Relaxed structures from a DFT study of these cases:
- bis(ethylcyclopentadienyl)ruthenium adsorbed on a full inhibitor layer of methanethiol (bound by MeSH → CH3S* + ½ H2; 6.3 per nm²) on bare Ru(0001)
- the reaction Ru(EtCp)2 → C14H17Ru* + H* (by C-H scission; Ru(EtCp)2 = bis(ethylcyclopentadienyl)ruthenium) at a full inhibitor layer of methanethiol (bound by MeSH → CH3S* + ½ H2; 6.3 per nm²) on bare Ru(0001)
- the reaction [CH3S]* + Ru(EtCp)2 → EtCp* + [CH3S]Ru(EtCp) (Ru(EtCp)2 = bis(ethylcyclopentadienyl)ruthenium) at a full inhibitor layer of methanethiol (bound by MeSH → CH3S* + ½ H2; 6.3 per nm²) on bare Ru(0001)
- bis(ethylcyclopentadienyl)ruthenium adsorbed on a full inhibitor layer of methanethiol (bound by MeSH → CH3S* + ½ H2; 6.3 per nm²), less one molecule per cell, on bare Ru(0001)
- the reaction Ru(EtCp)2 → C14H17Ru* + H* (by C-H scission; Ru(EtCp)2 = bis(ethylcyclopentadienyl)ruthenium) at a full inhibitor layer of methanethiol (bound by MeSH → CH3S* + ½ H2; 6.3 per nm²), less one molecule per cell, on bare Ru(0001)
- the reaction [CH3S]* + Ru(EtCp)2 → EtCp* + [CH3S]Ru(EtCp) (Ru(EtCp)2 = bis(ethylcyclopentadienyl)ruthenium) at a full inhibitor layer of methanethiol (bound by MeSH → CH3S* + ½ H2; 6.3 per nm²), less one molecule per cell, on bare Ru(0001)

They can include metastable forms and reference structures, such as a clean host or a free molecule. Learned potentials proposed many of the starting structures, and made any amorphous part.

A slab (C16H36Ru100S9), relaxed in r2SCAN+rVV10 with the first 50 atoms held:
161
Lattice="13.485 0 0 -6.7425 11.6784 0 0 0 30" pbc="T T F"
Ru 0 1.557 6
Ru 2.697 1.557 6
Ru 5.394 1.557 6
Ru 8.091 1.557 6
Ru 10.788 1.557 6
Ru -1.349 3.893 6
Ru 1.348 3.893 6
Ru 4.045 3.893 6
Ru 6.742 3.893 6
Ru 9.439 3.893 6
Ru -2.697 6.229 6
Ru 0 6.229 6
Ru 2.697 6.229 6
Ru 5.394 6.229 6
Ru 8.091 6.229 6
Ru -4.046 8.564 6
Ru -1.349 8.564 6
Ru 1.348 8.564 6
Ru 4.045 8.564 6
Ru 6.742 8.564 6
Ru -5.394 10.9 6
Ru -2.697 10.9 6
Ru 0 10.9 6
Ru 2.697 10.9 6
Ru 5.394 10.9 6
Ru 1.348 0.779 8.126
Ru 4.045 0.779 8.126
Ru 6.742 0.779 8.126
Ru 9.439 0.779 8.126
Ru 12.136 0.779 8.126
Ru 0 3.114 8.126
Ru 2.697 3.114 8.126
Ru 5.394 3.114 8.126
Ru 8.091 3.114 8.126
Ru 10.788 3.114 8.126
Ru -1.349 5.45 8.126
Ru 1.348 5.45 8.126
Ru 4.045 5.45 8.126
Ru 6.742 5.45 8.126
Ru 9.439 5.45 8.126
Ru -2.697 7.786 8.126
Ru 0 7.786 8.126
Ru 2.697 7.786 8.126
Ru 5.394 7.786 8.126
Ru 8.091 7.786 8.126
Ru -4.046 10.121 8.126
Ru -1.349 10.121 8.126
Ru 1.348 10.121 8.126
Ru 4.045 10.121 8.126
Ru 6.742 10.121 8.126
Ru 5.41 1.546 10.226
Ru 0.012 1.552 10.222
Ru 2.705 1.554 10.228
Ru 8.09 1.56 10.244
Ru -1.359 3.872 10.241
Ru 1.364 3.904 10.244
Ru 6.747 3.889 10.226
Ru 9.447 3.892 10.225
Ru 0.012 6.22 10.232
Ru 2.708 6.225 10.216
Ru 4.065 8.544 10.245
Ru -4.039 8.554 10.23
Ru 1.35 8.573 10.246
Ru -5.4 10.902 10.234
Ru -2.688 10.888 10.243
Ru 2.696 10.901 10.223
Ru 5.408 10.889 10.224
Ru 10.782 1.573 10.268
Ru 4.048 3.908 10.277
Ru -2.702 6.222 10.272
Ru 5.381 6.225 10.291
Ru 8.106 6.24 10.273
Ru -1.368 8.557 10.266
Ru 6.758 8.561 10.271
Ru 0.004 10.894 10.256
Ru 4.031 10.128 12.249
Ru 1.36 0.753 12.294
Ru 4.031 0.793 12.289
Ru 6.717 0.752 12.34
Ru 9.416 0.766 12.311
Ru 12.173 0.774 12.274
Ru 0.009 3.137 12.288
Ru 2.676 3.106 12.311
Ru 5.445 3.116 12.282
Ru 8.094 3.098 12.277
Ru 1.345 5.431 12.306
Ru -1.296 5.472 12.278
Ru 6.765 5.463 12.302
Ru 9.42 5.451 12.328
Ru 0.019 7.802 12.3
Ru 2.702 7.795 12.286
Ru 5.453 7.825 12.344
Ru 8.084 7.769 12.336
Ru -4.046 10.131 12.281
Ru 1.365 10.104 12.317
Ru 6.71 10.133 12.324
Ru -1.315 10.18 12.338
Ru -2.666 7.752 12.538
Ru 10.814 3.082 12.56
Ru 4.103 5.411 12.578
S 2.66 1.503 14.032
S -1.145 2.215 14.047
S 2.547 6.336 14.005
S 2.766 10.866 14.042
S 9.249 3.858 14.067
S -1.201 6.838 14.084
S -4.092 8.734 14.06
S 5.499 4.417 14.151
H 5.415 10.752 14.2
S -1.027 11.472 14.302
H 4.801 8.166 14.381
C 6.14 9.994 14.506
C 5.719 8.632 14.775
H 0.492 9.792 15.266
H 3.717 3.543 15.507
H -2.241 9.018 15.547
H 9.117 1.996 15.553
C 7.026 10.354 15.565
C -0.04 10.669 15.632
C 8.924 3.06 15.693
C 4.756 3.791 15.711
C -3.302 8.846 15.713
H -6.022 11.335 15.668
C 2.91 1.01 15.775
H -2.471 5.665 15.753
H 8.055 6.002 15.775
C -1.485 6.133 15.754
C 2.508 6.462 15.83
C 3.185 10.576 15.814
H -3.994 11.615 15.819
C 12.163 2.201 15.865
H 7.87 3.227 15.909
H -0.704 5.385 15.893
C 6.368 8.198 15.929
H 4.267 10.613 15.928
H 5.317 2.894 15.973
H 5.58 6.262 15.959
H 0.656 11.401 16.035
H 3.937 1.232 16.056
H 11.376 1.5 16.138
H 1.614 7.037 16.074
H 2.82 9.585 16.078
H -1.558 3.206 16.209
H 3.403 6.983 16.171
H -3.485 7.912 16.242
H -0.369 1.868 16.276
H 2.449 5.463 16.26
H -3.76 9.668 16.253
H 2.198 1.541 16.408
C 7.15 9.278 16.424
H -0.753 10.391 16.411
H 2.698 11.332 16.428
H 9.55 3.49 16.475
H 4.84 4.537 16.5
H -1.415 6.91 16.514
C 6.241 6.866 16.579
C 7.575 6.142 16.748
H 7.436 5.163 17.212
H 7.732 9.247 17.337
H 8.251 6.717 17.386
H 5.764 6.971 17.564

A molecule (C8H12RuS), relaxed in r2SCAN+rVV10:
22
C8H12RuS
C 1.572 2.158 -2.022
S -0.245 2.133 -2.098
H 1.954 1.151 -2.175
H 1.955 2.817 -2.8
H 1.888 2.525 -1.047
Ru -1.446 0.847 -0.808
C -1.309 -1.207 -0.372
C -0.343 -0.435 0.381
C 1.135 -0.624 0.386
C 1.57 -1.668 1.419
C -1.103 0.467 1.219
C -2.499 0.226 0.994
C -2.623 -0.804 0.025
H -1.071 -1.97 -1.099
H 1.461 -0.928 -0.612
H 1.619 0.334 0.597
H 1.113 -2.636 1.208
H 1.268 -1.369 2.424
H 2.653 -1.794 1.413
H -0.687 1.185 1.91
H -3.314 0.767 1.45
H -3.548 -1.174 -0.391

A slab (C23H45Ru101S9), relaxed in r2SCAN+rVV10 with the first 50 atoms held:
178
Lattice="13.485 0 0 -6.7425 11.6784 0 0 0 30" pbc="T T F"
Ru 0 1.557 6
Ru 2.697 1.557 6
Ru 5.394 1.557 6
Ru 8.091 1.557 6
Ru 10.788 1.557 6
Ru -1.349 3.893 6
Ru 1.348 3.893 6
Ru 4.045 3.893 6
Ru 6.742 3.893 6
Ru 9.439 3.893 6
Ru -2.697 6.229 6
Ru 0 6.229 6
Ru 2.697 6.229 6
Ru 5.394 6.229 6
Ru 8.091 6.229 6
Ru -4.046 8.564 6
Ru -1.349 8.564 6
Ru 1.348 8.564 6
Ru 4.045 8.564 6
Ru 6.742 8.564 6
Ru -5.394 10.9 6
Ru -2.697 10.9 6
Ru 0 10.9 6
Ru 2.697 10.9 6
Ru 5.394 10.9 6
Ru 1.348 0.779 8.126
Ru 4.045 0.779 8.126
Ru 6.742 0.779 8.126
Ru 9.439 0.779 8.126
Ru 12.136 0.779 8.126
Ru 0 3.114 8.126
Ru 2.697 3.114 8.126
Ru 5.394 3.114 8.126
Ru 8.091 3.114 8.126
Ru 10.788 3.114 8.126
Ru -1.349 5.45 8.126
Ru 1.348 5.45 8.126
Ru 4.045 5.45 8.126
Ru 6.742 5.45 8.126
Ru 9.439 5.45 8.126
Ru -2.697 7.786 8.126
Ru 0 7.786 8.126
Ru 2.697 7.786 8.126
Ru 5.394 7.786 8.126
Ru 8.091 7.786 8.126
Ru -4.046 10.121 8.126
Ru -1.349 10.121 8.126
Ru 1.348 10.121 8.126
Ru 4.045 10.121 8.126
Ru 6.742 10.121 8.126
Ru 2.698 1.546 10.247
Ru 0.013 1.559 10.245
Ru 5.395 1.558 10.24
Ru -1.338 3.898 10.235
Ru 4.05 3.886 10.245
Ru 9.439 3.887 10.237
Ru 0.006 6.223 10.24
Ru 2.703 6.225 10.23
Ru -4.044 8.563 10.22
Ru 1.354 8.577 10.223
Ru 6.749 8.552 10.236
Ru -5.378 10.9 10.238
Ru -0.004 10.896 10.243
Ru 2.694 10.894 10.217
Ru 10.802 1.542 10.251
Ru 8.086 1.566 10.254
Ru 1.342 3.89 10.251
Ru 6.74 3.885 10.254
Ru -2.704 6.238 10.289
Ru 5.406 6.221 10.256
Ru 8.097 6.216 10.259
Ru -1.364 8.552 10.251
Ru 4.051 8.581 10.275
Ru -2.699 10.879 10.258
Ru 5.386 10.899 10.265
Ru 1.358 0.788 12.339
Ru 4.035 0.792 12.274
Ru 6.695 0.792 12.321
Ru 9.443 0.785 12.305
Ru 12.141 0.802 12.297
Ru 0.006 3.091 12.331
Ru 2.716 3.085 12.265
Ru 5.386 3.135 12.346
Ru 8.13 3.097 12.332
Ru 10.805 3.098 12.285
Ru -1.303 5.424 12.313
Ru 1.347 5.428 12.315
Ru 9.418 5.426 12.326
Ru 4.023 5.458 12.298
Ru -0.009 7.794 12.27
Ru 2.673 7.774 12.297
Ru 5.443 7.762 12.311
Ru 8.079 7.751 12.298
Ru 1.336 10.095 12.291
Ru 6.728 10.121 12.278
Ru -4.057 10.17 12.327
Ru -1.324 10.172 12.334
Ru 6.725 5.405 12.358
Ru -2.653 7.771 12.546
Ru 4.106 10.093 12.553
S 2.711 6.281 14.043
S -4.215 8.613 14.005
S 2.538 10.905 14.009
S 9.551 3.657 14.119
S -1.126 7.05 14.111
S 0.444 1.809 14.245
S 5.625 9.412 14.164
S 5.719 4.4 14.302
S -0.831 11.405 14.297
H 3.561 0.045 14.932
H 2.389 3.172 14.86
H 4.517 1.542 15.137
H 7.129 2.62 15.234
C 4.517 0.459 15.262
H 9.505 1.601 15.336
C 1.687 2.524 15.396
H -0.962 8.996 15.495
H 5.405 11.42 15.5
C 9.875 2.593 15.592
C 6.705 3.551 15.606
H -1.073 4.308 15.594
H 4.254 6.942 15.745
C -0.827 7.932 15.69
C 5.764 10.412 15.708
H 10.95 2.572 15.76
C 3.316 6.386 15.77
C -4.194 8.243 15.798
H 2.66 9.377 15.842
C 2.413 10.437 15.776
H 2.228 1.702 15.863
H 7.49 4.226 15.943
H -3.902 7.199 15.914
H 0.208 7.724 15.957
H 6.824 10.452 15.961
H 3.497 5.374 16.134
H 1.375 10.615 16.062
H 1.146 3.088 16.155
H 8.278 8.399 16.168
H 4.693 0.205 16.311
H -3.49 8.906 16.299
H 6.01 3.353 16.426
H 2.567 6.895 16.376
H 3.092 11.039 16.377
H 9.358 2.988 16.465
H -1.493 7.553 16.463
H 5.196 9.935 16.506
C -1.045 4.759 16.576
H 1.144 5.067 16.917
H 10.281 4.938 17.14
C 0.131 5.166 17.277
C -2.168 5.104 17.39
H 0.483 1.251 17.625
H 11.288 1.164 17.679
H 1.359 7.997 18.218
H 2.768 1.701 18.321
H 2.48 3.438 18.27
C -0.139 1.634 18.421
C 11.92 1.584 18.447
Ru -0.925 3.675 18.473
C -0.247 5.751 18.526
C -1.679 5.713 18.588
C 2.74 2.607 18.929
C 0.903 7.872 19.203
H -0.042 8.418 19.198
H 3.745 2.774 19.318
H -2.281 6.08 19.407
H 1.631 5.86 19.51
C 0.673 6.39 19.514
C 0.317 2.278 19.618
C 11.479 2.199 19.657
H 1.561 8.334 19.941
H 10.453 2.321 19.971
C 1.731 2.482 20.064
C -0.847 2.623 20.377
H 0.259 6.284 20.52
H 2.017 1.641 20.708
H 1.771 3.374 20.697
H -0.842 3.124 21.334

A slab (C23H45Ru101S9), relaxed in r2SCAN+rVV10 with the first 50 atoms held:
178
Lattice="13.485 0 0 -6.7425 11.6784 0 0 0 30" pbc="T T F"
Ru 0 1.557 6
Ru 2.697 1.557 6
Ru 5.394 1.557 6
Ru 8.091 1.557 6
Ru 10.788 1.557 6
Ru -1.349 3.893 6
Ru 1.348 3.893 6
Ru 4.045 3.893 6
Ru 6.742 3.893 6
Ru 9.439 3.893 6
Ru -2.697 6.229 6
Ru 0 6.229 6
Ru 2.697 6.229 6
Ru 5.394 6.229 6
Ru 8.091 6.229 6
Ru -4.046 8.564 6
Ru -1.349 8.564 6
Ru 1.348 8.564 6
Ru 4.045 8.564 6
Ru 6.742 8.564 6
Ru -5.394 10.9 6
Ru -2.697 10.9 6
Ru 0 10.9 6
Ru 2.697 10.9 6
Ru 5.394 10.9 6
Ru 1.348 0.779 8.126
Ru 4.045 0.779 8.126
Ru 6.742 0.779 8.126
Ru 9.439 0.779 8.126
Ru 12.136 0.779 8.126
Ru 0 3.114 8.126
Ru 2.697 3.114 8.126
Ru 5.394 3.114 8.126
Ru 8.091 3.114 8.126
Ru 10.788 3.114 8.126
Ru -1.349 5.45 8.126
Ru 1.348 5.45 8.126
Ru 4.045 5.45 8.126
Ru 6.742 5.45 8.126
Ru 9.439 5.45 8.126
Ru -2.697 7.786 8.126
Ru 0 7.786 8.126
Ru 2.697 7.786 8.126
Ru 5.394 7.786 8.126
Ru 8.091 7.786 8.126
Ru -4.046 10.121 8.126
Ru -1.349 10.121 8.126
Ru 1.348 10.121 8.126
Ru 4.045 10.121 8.126
Ru 6.742 10.121 8.126
Ru 2.697 1.542 10.247
Ru 10.806 1.545 10.241
Ru 5.396 1.56 10.24
Ru -1.346 3.894 10.243
Ru 1.338 3.887 10.243
Ru 4.051 3.887 10.248
Ru 9.444 3.896 10.232
Ru 0.005 6.222 10.232
Ru 2.705 6.226 10.228
Ru 5.408 6.219 10.245
Ru 8.088 6.236 10.245
Ru -4.042 8.561 10.225
Ru 1.361 8.581 10.232
Ru 6.749 8.556 10.242
Ru -5.39 10.901 10.242
Ru 0.002 10.898 10.248
Ru 2.697 10.902 10.215
Ru 0.01 1.558 10.251
Ru 8.091 1.567 10.258
Ru 6.747 3.888 10.267
Ru -2.703 6.246 10.274
Ru -1.363 8.552 10.253
Ru 4.057 8.578 10.272
Ru -2.702 10.885 10.251
Ru 5.377 10.898 10.274
Ru 1.353 0.784 12.346
Ru 4.041 0.787 12.273
Ru 6.696 0.785 12.323
Ru 9.45 0.791 12.304
Ru 12.141 0.784 12.295
Ru 0.014 3.081 12.33
Ru 2.711 3.087 12.264
Ru 5.392 3.137 12.346
Ru 8.113 3.102 12.321
Ru 10.826 3.091 12.305
Ru -1.3 5.427 12.309
Ru 1.347 5.428 12.301
Ru 9.427 5.427 12.304
Ru 4.033 5.458 12.293
Ru -0.01 7.787 12.267
Ru 2.669 7.769 12.303
Ru 5.45 7.802 12.319
Ru 8.069 7.753 12.315
Ru 1.337 10.099 12.309
Ru 6.736 10.143 12.265
Ru -4.051 10.177 12.312
Ru -1.322 10.171 12.333
Ru 6.726 5.411 12.361
Ru -2.647 7.783 12.55
Ru 4.122 10.086 12.584
S 9.601 3.948 14.042
S 2.675 6.213 14.027
S -4.19 8.679 14.001
S 2.56 10.982 13.997
S -1.121 7.016 14.118
S 0.657 1.932 14.272
S 5.764 4.358 14.322
S 4.944 8.796 14.349
S -0.833 11.384 14.307
H 2.888 2.998 14.585
H 6.981 10.192 14.714
H 3.532 0.238 14.766
H 7.306 2.609 15.148
C 4.498 0.46 15.232
C 1.988 2.809 15.192
H 4.65 1.537 15.279
C 6.223 9.678 15.317
H 1.579 3.759 15.526
H -0.651 8.898 15.535
C 6.751 3.438 15.583
H -2.408 4.979 15.596
C 10.11 4.49 15.714
C -0.605 7.818 15.688
C 3.075 6.128 15.811
C -3.829 8.724 15.796
C 2.533 10.744 15.801
H 11.558 1.677 15.936
H 0.428 7.515 15.854
H -2.894 9.264 15.93
H 5.707 10.418 15.931
H 2.273 2.193 16.048
H 3.622 5.199 15.978
H 3.714 6.983 16.03
H 6.703 8.932 15.953
H 2.605 9.673 15.989
H 7.427 4.135 16.076
H 9.364 5.196 16.078
H 1.579 11.141 16.147
H 4.517 0.037 16.24
H -3.746 7.7 16.159
H 3.369 11.279 16.25
H 6.028 3.069 16.313
H -4.645 9.248 16.292
H 10.196 3.631 16.378
H -0.176 4.902 16.389
H 2.154 6.158 16.393
H -1.236 7.486 16.512
H 0.442 0.73 16.703
C 11.828 1.424 16.953
C -0.387 0.921 17.366
C -0.17 4.727 17.457
H 1.9 3.958 17.85
H -4.613 11.379 18.032
C 11.002 1.519 18.115
H 9.974 1.849 18.142
H -2.23 5.343 18.086
C 0.922 4.219 18.227
Ru -0.753 2.828 18.365
C -1.259 4.955 18.353
H 2.275 1.316 18.721
C 13.072 0.704 18.779
C 2.069 0.271 18.962
C 11.769 1.078 19.238
C 0.694 0.129 19.607
C 0.514 4.121 19.595
H -3.889 11.585 19.626
C -0.839 4.582 19.664
H 7.231 10.745 19.787
H 11.422 1.021 20.259
H 2.106 2.99 20.432
H 0.69 0.609 20.59
H -1.434 4.644 20.563
H 2.742 5.417 20.61
C 1.374 3.736 20.753
C 2.099 4.943 21.353
H 0.755 3.257 21.517
H 1.383 5.692 21.697
H 2.718 4.649 22.202

A slab (C9H27Ru100S9), relaxed in r2SCAN+rVV10 with the first 50 atoms held:
145
Lattice="13.485 0 0 -6.7425 11.6784 0 0 0 25" pbc="T T F"
Ru 0 1.557 6
Ru 2.697 1.557 6
Ru 5.394 1.557 6
Ru 8.091 1.557 6
Ru 10.788 1.557 6
Ru -1.349 3.893 6
Ru 1.348 3.893 6
Ru 4.045 3.893 6
Ru 6.742 3.893 6
Ru 9.439 3.893 6
Ru -2.697 6.229 6
Ru 0 6.229 6
Ru 2.697 6.229 6
Ru 5.394 6.229 6
Ru 8.091 6.229 6
Ru -4.046 8.564 6
Ru -1.349 8.564 6
Ru 1.348 8.564 6
Ru 4.045 8.564 6
Ru 6.742 8.564 6
Ru -5.394 10.9 6
Ru -2.697 10.9 6
Ru 0 10.9 6
Ru 2.697 10.9 6
Ru 5.394 10.9 6
Ru 1.348 0.779 8.126
Ru 4.045 0.779 8.126
Ru 6.742 0.779 8.126
Ru 9.439 0.779 8.126
Ru 12.136 0.779 8.126
Ru 0 3.114 8.126
Ru 2.697 3.114 8.126
Ru 5.394 3.114 8.126
Ru 8.091 3.114 8.126
Ru 10.788 3.114 8.126
Ru -1.349 5.45 8.126
Ru 1.348 5.45 8.126
Ru 4.045 5.45 8.126
Ru 6.742 5.45 8.126
Ru 9.439 5.45 8.126
Ru -2.697 7.786 8.126
Ru 0 7.786 8.126
Ru 2.697 7.786 8.126
Ru 5.394 7.786 8.126
Ru 8.091 7.786 8.126
Ru -4.046 10.121 8.126
Ru -1.349 10.121 8.126
Ru 1.348 10.121 8.126
Ru 4.045 10.121 8.126
Ru 6.742 10.121 8.126
Ru 2.697 1.543 10.248
Ru 10.807 1.544 10.232
Ru 0.013 1.559 10.248
Ru 5.396 1.559 10.241
Ru -1.342 3.894 10.237
Ru 1.338 3.886 10.243
Ru 4.051 3.886 10.245
Ru 9.443 3.897 10.232
Ru 0.004 6.224 10.23
Ru 2.703 6.226 10.229
Ru 5.408 6.22 10.245
Ru -4.042 8.562 10.226
Ru 1.362 8.581 10.237
Ru 6.748 8.554 10.243
Ru -5.389 10.902 10.245
Ru 2.697 10.901 10.215
Ru 8.086 1.57 10.254
Ru 6.746 3.89 10.268
Ru -2.704 6.244 10.275
Ru 8.09 6.235 10.251
Ru -1.363 8.553 10.253
Ru 4.056 8.577 10.273
Ru -2.7 10.885 10.25
Ru 0.003 10.898 10.253
Ru 5.377 10.896 10.276
Ru 4.035 0.794 12.275
Ru 6.695 0.786 12.325
Ru 9.449 0.793 12.29
Ru 12.14 0.785 12.294
Ru 0.01 3.079 12.331
Ru 2.713 3.087 12.262
Ru 5.387 3.136 12.35
Ru 8.113 3.1 12.321
Ru 10.813 3.096 12.283
Ru -1.299 5.423 12.307
Ru 1.346 5.422 12.3
Ru 9.43 5.428 12.317
Ru 4.033 5.453 12.29
Ru -0.011 7.788 12.269
Ru 2.669 7.766 12.307
Ru 5.445 7.802 12.321
Ru 8.067 7.754 12.315
Ru 1.335 10.098 12.317
Ru 6.738 10.138 12.264
Ru -4.051 10.18 12.312
Ru -1.323 10.173 12.337
Ru 1.351 0.786 12.353
Ru 6.725 5.412 12.359
Ru -2.65 7.784 12.547
Ru 4.122 10.086 12.583
S 9.633 3.924 14.05
S 2.67 6.189 14.023
S -4.191 8.682 13.997
S 2.573 11.015 13.988
S -1.129 6.996 14.103
S 0.466 1.829 14.273
S 5.777 4.363 14.319
S -0.835 11.393 14.312
S 4.932 8.795 14.356
H 6.981 10.184 14.689
H 3.531 0.258 14.759
H 2.572 2.99 14.797
C 4.496 0.486 15.224
H 7.31 2.619 15.167
H 4.645 1.565 15.257
C 6.229 9.676 15.305
C 1.688 2.673 15.364
C 6.798 3.485 15.582
H -2.1 4.497 15.575
H -0.654 8.82 15.589
C 10.375 4.114 15.718
C -0.622 7.735 15.703
H 1.202 3.548 15.795
C 3.034 6.023 15.807
C -3.835 8.721 15.792
C 2.668 10.989 15.806
H 3.57 5.084 15.945
H 0.406 7.417 15.867
H 6.715 8.93 15.934
H -2.875 9.216 15.925
H 5.729 10.424 15.923
H 7.516 4.19 15.998
H 1.989 1.976 16.148
H 3.671 6.863 16.082
H 2.842 9.96 16.121
H 3.485 11.639 16.117
H 4.513 0.075 16.237
H 10.398 3.135 16.196
H -3.806 7.696 16.161
H 1.71 11.357 16.172
H 9.771 4.812 16.299
H -4.624 9.29 16.281
H 6.1 3.177 16.364
H 2.1 6.031 16.368
H -1.271 7.387 16.506

A slab (C23H45Ru101S9), relaxed in r2SCAN+rVV10 with the first 50 atoms held:
178
Lattice="13.485 0 0 -6.7425 11.6784 0 0 0 30" pbc="T T F"
Ru 0 1.557 6
Ru 2.697 1.557 6
Ru 5.394 1.557 6
Ru 8.091 1.557 6
Ru 10.788 1.557 6
Ru -1.349 3.893 6
Ru 1.348 3.893 6
Ru 4.045 3.893 6
Ru 6.742 3.893 6
Ru 9.439 3.893 6
Ru -2.697 6.229 6
Ru 0 6.229 6
Ru 2.697 6.229 6
Ru 5.394 6.229 6
Ru 8.091 6.229 6
Ru -4.046 8.564 6
Ru -1.349 8.564 6
Ru 1.348 8.564 6
Ru 4.045 8.564 6
Ru 6.742 8.564 6
Ru -5.394 10.9 6
Ru -2.697 10.9 6
Ru 0 10.9 6
Ru 2.697 10.9 6
Ru 5.394 10.9 6
Ru 1.348 0.779 8.126
Ru 4.045 0.779 8.126
Ru 6.742 0.779 8.126
Ru 9.439 0.779 8.126
Ru 12.136 0.779 8.126
Ru 0 3.114 8.126
Ru 2.697 3.114 8.126
Ru 5.394 3.114 8.126
Ru 8.091 3.114 8.126
Ru 10.788 3.114 8.126
Ru -1.349 5.45 8.126
Ru 1.348 5.45 8.126
Ru 4.045 5.45 8.126
Ru 6.742 5.45 8.126
Ru 9.439 5.45 8.126
Ru -2.697 7.786 8.126
Ru 0 7.786 8.126
Ru 2.697 7.786 8.126
Ru 5.394 7.786 8.126
Ru 8.091 7.786 8.126
Ru -4.046 10.121 8.126
Ru -1.349 10.121 8.126
Ru 1.348 10.121 8.126
Ru 4.045 10.121 8.126
Ru 6.742 10.121 8.126
Ru 0.013 1.553 10.245
Ru 5.382 1.559 10.237
Ru 8.083 1.565 10.235
Ru 10.781 1.555 10.225
Ru -1.327 3.881 10.238
Ru 6.743 3.889 10.223
Ru 9.442 3.895 10.225
Ru 0.012 6.219 10.245
Ru 5.391 6.229 10.234
Ru -4.04 8.572 10.224
Ru 1.338 8.572 10.248
Ru 4.058 8.566 10.219
Ru -5.399 10.919 10.244
Ru -2.705 10.893 10.239
Ru 0.004 10.896 10.239
Ru 2.697 10.896 10.225
Ru 5.393 10.894 10.238
Ru 2.701 1.574 10.282
Ru 1.356 3.881 10.288
Ru 4.026 3.886 10.265
Ru -2.694 6.233 10.264
Ru 2.699 6.216 10.252
Ru 8.114 6.241 10.255
Ru -1.37 8.548 10.268
Ru 6.748 8.555 10.256
Ru 1.329 0.76 12.339
Ru 6.721 0.787 12.297
Ru 9.436 0.783 12.293
Ru 12.134 0.783 12.281
Ru -0.016 3.116 12.33
Ru 8.098 3.095 12.297
Ru 10.786 3.11 12.275
Ru 5.426 3.18 12.32
Ru -1.326 5.449 12.295
Ru 6.747 5.435 12.292
Ru 9.426 5.431 12.319
Ru 1.38 5.501 12.348
Ru 4.052 5.458 12.314
Ru 0.013 7.804 12.282
Ru 2.692 7.784 12.265
Ru 5.412 7.81 12.307
Ru 8.086 7.765 12.316
Ru -1.316 10.147 12.313
Ru 1.337 10.11 12.318
Ru 4.02 10.128 12.293
Ru 6.712 10.073 12.334
Ru -4.07 10.155 12.292
Ru 4.042 0.747 12.354
Ru 2.639 3.194 12.533
Ru -2.656 7.754 12.531
H 4.049 2.357 13.247
S -4.072 8.756 14.041
S 2.689 10.931 14.024
S -0.096 1.286 14.109
S 9.472 3.705 14.05
S -1.248 11.631 14.077
S 5.666 4.608 14.161
S -1.443 6.691 14.207
S 2.296 6.696 14.242
S 5.716 8.987 14.286
C 2.324 3.28 14.662
H 0.642 8.38 14.939
H 7.007 2.765 14.953
H 0.583 4.649 15.024
H 7.248 7.3 15.227
H 3.713 1.672 15.36
C 1.236 3.871 15.401
C 1.328 7.703 15.443
C 6.428 3.537 15.452
H -3.439 6.107 15.49
H 5.964 11.092 15.456
C 2.867 2.309 15.578
C 6.669 8.138 15.613
C 13.28 0.315 15.665
H 9.076 1.984 15.683
H 10.765 2.569 15.725
C 9.718 2.864 15.674
C -2.368 6.11 15.69
C -3.465 9.168 15.731
H -2.377 9.185 15.691
C 3.089 10.834 15.81
H -2.018 5.1 15.897
C -0.789 11.541 15.855
H 0.811 0.07 15.968
H 5.59 3.121 16.012
H 2.05 8.282 16.018
H 3.655 9.915 15.968
H -3.858 10.157 15.97
H -0.141 10.674 15.98
H 10.447 0.017 16.062
H 6.475 0.78 16.122
H 7.06 4.147 16.099
H 0.791 7.016 16.099
H 7.319 8.868 16.094
H 5.924 7.79 16.33
H 12.803 0.93 16.427
H -3.823 8.427 16.444
H 2.165 10.841 16.387
H 9.462 3.543 16.487
H -2.119 6.768 16.523
H -1.694 11.432 16.452
C 1.005 3.178 16.635
H 5.481 5.623 16.552
C 2.045 2.197 16.746
Ru 2.909 4.139 16.825
H 3.313 7.101 16.915
H -1.073 3.032 17.029
C 4.698 5.401 17.255
C 3.533 6.19 17.445
C -0.168 3.387 17.541
H 2.178 1.496 17.559
H -0.321 4.462 17.688
C 4.638 4.297 18.156
H 5.383 3.525 18.279
H 0.873 6.62 18.294
C 2.732 5.596 18.465
H -0.005 1.6 18.762
C -0.055 2.684 18.887
C 3.425 4.419 18.903
C 1.497 6.175 19.075
H 0.848 2.996 19.414
H -0.915 2.906 19.521
H 0.905 5.377 19.532
H 3.093 3.749 19.683
H 2.393 8.057 19.682
C 1.828 7.236 20.127
H 0.92 7.648 20.572
H 2.438 6.812 20.927
